Relaxed surfaces of Cu2HgGeTe2Se2 (C2)

Miller indices refer to the conventional cell with roughly a = 13.0 Å, b = 6.1 Å, c = 6.1 Å, beta = 116.8°. A slab's termination, or an adsorbate's site, needn't be the most stable one. Unless it was free, the lattice is the bulk crystal's, which may come from another functional.

A (100) slab (6 Cu, 3 Ge, 3 Hg, 6 Se and 6 Te atoms), relaxed in r2SCAN+rVV10:
24
Lattice="5.949 0 0 0 5.9661 0 0 0 31.4522" pbc="T T F"
Cu 0.105 0.175 8.321
Te 4.222 4.574 8.271
Se 1.835 1.584 8.498
Hg 5.886 2.99 9.908
Ge 2.959 0.114 10.021
Se 4.382 1.373 11.521
Te 1.569 4.552 11.627
Cu 3.097 2.902 12.844
Cu 5.744 5.901 12.87
Te 1.304 1.582 14.109
Se 4.478 4.352 14.184
Ge 5.861 3.094 15.726
Hg 2.887 5.9 15.726
Te 4.47 1.582 17.344
Se 1.295 4.352 17.268
Cu 2.676 2.902 18.608
Cu 0.029 5.901 18.582
Te 4.204 4.552 19.825
Se 1.392 1.373 19.931
Ge 2.814 0.114 21.431
Hg 5.836 2.99 21.544
Se 3.939 1.584 22.954
Cu 5.669 0.175 23.131
Te 1.551 4.574 23.182

A (100) slab (6 Cu, 3 Ge, 3 Hg, 6 Se and 6 Te atoms), relaxed in r2SCAN+rVV10 with the first 8 atoms held:
24
Lattice="5.949 0 0 0 5.9661 0 0 0 29.9181" pbc="T T F"
Ge 5.861 3.14 12.861
Hg 2.887 5.955 12.861
Se 1.296 4.398 14.397
Te 4.478 1.624 14.485
Cu 2.679 2.952 15.726
Cu 0.032 5.935 15.728
Te 4.182 4.607 16.969
Se 1.416 1.415 17.057
Ge 2.869 0.346 6.981
Hg 0.869 2.002 7.508
Se 4.304 1.454 8.685
Te 1.559 4.663 8.662
Cu 3.082 3.036 9.981
Cu 5.715 5.957 9.984
Te 1.323 1.625 11.227
Se 4.477 4.426 11.341
Ge 2.804 0.155 18.573
Hg 5.768 2.982 18.657
Se 4.104 1.394 20.136
Te 1.429 4.682 20.23
Cu 5.577 0.014 21.54
Cu 2.825 2.957 21.536
Se 4.759 3.938 22.552
Te 0.658 2.079 22.677

A (111) slab (8 Cu, 4 Ge, 4 Hg, 8 Se and 8 Te atoms), relaxed in r2SCAN+rVV10 with the first 16 atoms held:
32
Lattice="7.0767 0 0 -0.0882 8.4248 0 0 0 25.5754" pbc="T T F"
Cu 2.514 4.152 10.542
Hg 6.106 6.361 10.647
Cu 2.693 0.173 10.729
Ge 6.221 2.03 10.743
Se 1.483 2.14 11.355
Te 1.683 6.354 11.542
Se 4.943 0.149 11.57
Te 4.832 4.066 11.622
Cu 4.941 8.378 13.954
Hg 1.545 2.162 14.059
Cu 5.12 4.399 14.141
Ge 1.571 6.256 14.155
Se 3.91 6.367 14.767
Te 4.198 2.156 14.954
Se 0.293 4.375 14.982
Te 0.182 8.292 15.033
Ge 3.637 6.175 6.753
Cu -0.08 8.196 7.845
Hg 3.465 2.17 7.866
Cu 0.117 4.377 7.88
Se 5.829 6.23 7.923
Te 6.243 2.086 8.088
Se 2.402 4.484 8.166
Te 2.367 8.11 8.189
Cu 0.416 4.174 17.398
Cu 0.614 0.246 17.556
Ge 4.127 2.082 17.569
Hg 4.095 6.365 17.621
Se 6.441 2.18 18.228
Se 2.891 0.209 18.358
Te 6.74 6.406 18.359
Te 2.745 4.083 18.53

A (001) slab (12 Cu, 6 Ge, 6 Hg, 12 Se and 12 Te atoms), relaxed in r2SCAN+rVV10 with the first 22 atoms held:
48
Lattice="7.0767 0 0 -2.0469 10.8203 0 0 0 30.1993" pbc="T T F"
Te 1.036 1.017 11.752
Te 3.551 6.427 11.752
Hg 3.689 1.587 12.443
Hg -0.873 6.997 12.443
Te 0.402 4.601 13.134
Te 2.917 10.012 13.134
Cu 2.719 5.349 13.917
Cu -1.843 10.759 13.917
Se 3.75 3.275 14.555
Se -0.812 8.685 14.555
Ge 6.089 3.576 15.1
Ge 1.527 8.986 15.1
Se 0.29 1.594 15.644
Se 2.805 7.004 15.644
Cu 2.54 2.143 16.282
Cu 5.055 7.553 16.282
Te 5.977 5.299 17.065
Te 1.415 10.709 17.065
Hg 6.115 0.459 17.756
Hg 1.554 5.869 17.756
Te 2.828 3.473 18.447
Te 5.343 8.883 18.447
Te 2.346 0.277 7.635
Te 5.043 5.444 7.757
Hg 4.101 7.844 8.231
Cu 4.222 1.043 9.029
Se 1.388 4.223 9.042
Cu 0.018 6.12 9.151
Se 3.81 10.077 9.276
Ge -0.789 10.203 9.72
Ge 3.584 4.633 9.827
Se 0.382 8.117 10.328
Se 4.993 2.745 10.396
Cu 0.241 3.313 10.908
Cu 2.667 8.693 10.918
Cu 5.12 4.28 19.291
Cu 0.556 9.699 19.273
Se 6.228 2.166 19.849
Se 1.53 7.564 19.869
Ge 3.921 7.669 20.349
Ge 1.455 2.694 20.507
Se 2.906 0.663 20.912
Se 5.069 5.756 21.146
Cu 0.305 5.949 21.063
Cu 5.317 0.51 21.196
Hg -1.008 10.209 21.927
Te 1.409 4.182 22.496
Te 3.706 9.241 22.522

A (11-1) slab (6 Cu, 3 Ge, 3 Hg, 6 Se and 6 Te atoms), relaxed in r2SCAN+rVV10 with the first 8 atoms held:
24
Lattice="7.0767 0 0 -2.1351 6.8239 0 0 0 24.9834" pbc="T T F"
Hg 1.174 1.738 11.342
Te 5.597 0.842 11.352
Se 1.235 4.441 11.353
Ge 3.574 5.054 11.461
Se 4.852 4.235 13.346
Cu 0.025 5.075 13.318
Te 2.449 0.772 13.641
Cu 4.766 1.852 13.55
Ge 1.201 1.493 6.984
Te 0.84 4.188 7.037
Se 5.826 1.153 7.143
Hg 3.15 5.499 7.606
Se 2.331 0.822 9.123
Cu 4.584 1.635 9.118
Cu 0.202 5.247 9.297
Te 4.926 4.173 9.401
Se 5.845 0.921 15.502
Te 1.086 4.284 15.498
Ge 1.062 1.67 15.689
Hg 3.864 4.968 15.845
Cu 4.351 1.873 17.04
Cu -0.344 5.442 17.207
Se 2.263 0.88 17.566
Te 4.96 4.016 18.158
